Crystal record: BaAuAlH6 (F-43m)

BaAuAlH6 was modelled from BaCuAlH6 (F-43m; itself a randomly generated crystal) by replacing Cu by Au.

VASP relaxed the cell in PBEsol, with PBE PAW potentials (H, Al, Ba_sv_GW, Au), a 520 eV cutoff, Gaussian smearing of 0.1 eV. A copy was also relaxed with the machine-learned potential PET-MAD-S 1.6.

Computing times, on virtual CPUs of a shared Intel Xeon server
Method | k-points | One run
PBEsol (VASP) | 8×8×8 | 44 s on 1 CPU
r2SCAN+D4 (VASP) | 8×8×8 | 3.2 min on 2 CPUs
PET-MAD-S 1.6 | n/a | under 1 s on 1 CPU
One run is the wall time to compute the 9-atom cell from scratch, at fixed geometry with those k-points, plus any analysis of its bands, orbitals and charges, which differs between methods.

A machine-learned potential finds that this structure, once disturbed, distorts and gains at least 73 meV per atom. The density of states is a broadened average over interpolated bands, and can be 20% or more from the value at the Fermi level itself.

The crystal is cubic (F-43m). Its primitive cell in POSCAR format:
BaAuAlH6
1.0
0 3.8328 3.8328
3.8328 0 3.8328
3.8328 3.8328 0
H Al Au Ba
6 1 1 1
Direct
0.0075 0.0075 0.4925
0.4925 0.0075 0.4925
0.4925 0.0075 0.0075
0.4925 0.4925 0.0075
0.0075 0.4925 0.0075
0.0075 0.4925 0.4925
0.25 0.25 0.25
0.75 0.75 0.75
0.5 0.5 0.5

Formation energy (eV/atom): PBEsol gives −0.164, PET-MAD-S 1.6 gives −0.153
Volume per atom (Å³): PBEsol gives 12.51, PET-MAD-S 1.6 gives 12.83
Density of states at E_F (states/eV per atom): PBEsol gives 0.13

It has no band gap in PBEsol, and the states at the Fermi level are mainly Au d and H s.

At 0 K, PET-MAD-S 1.6 finds it unstable, with imaginary vibration at the zone centre (down to 230i cm⁻¹).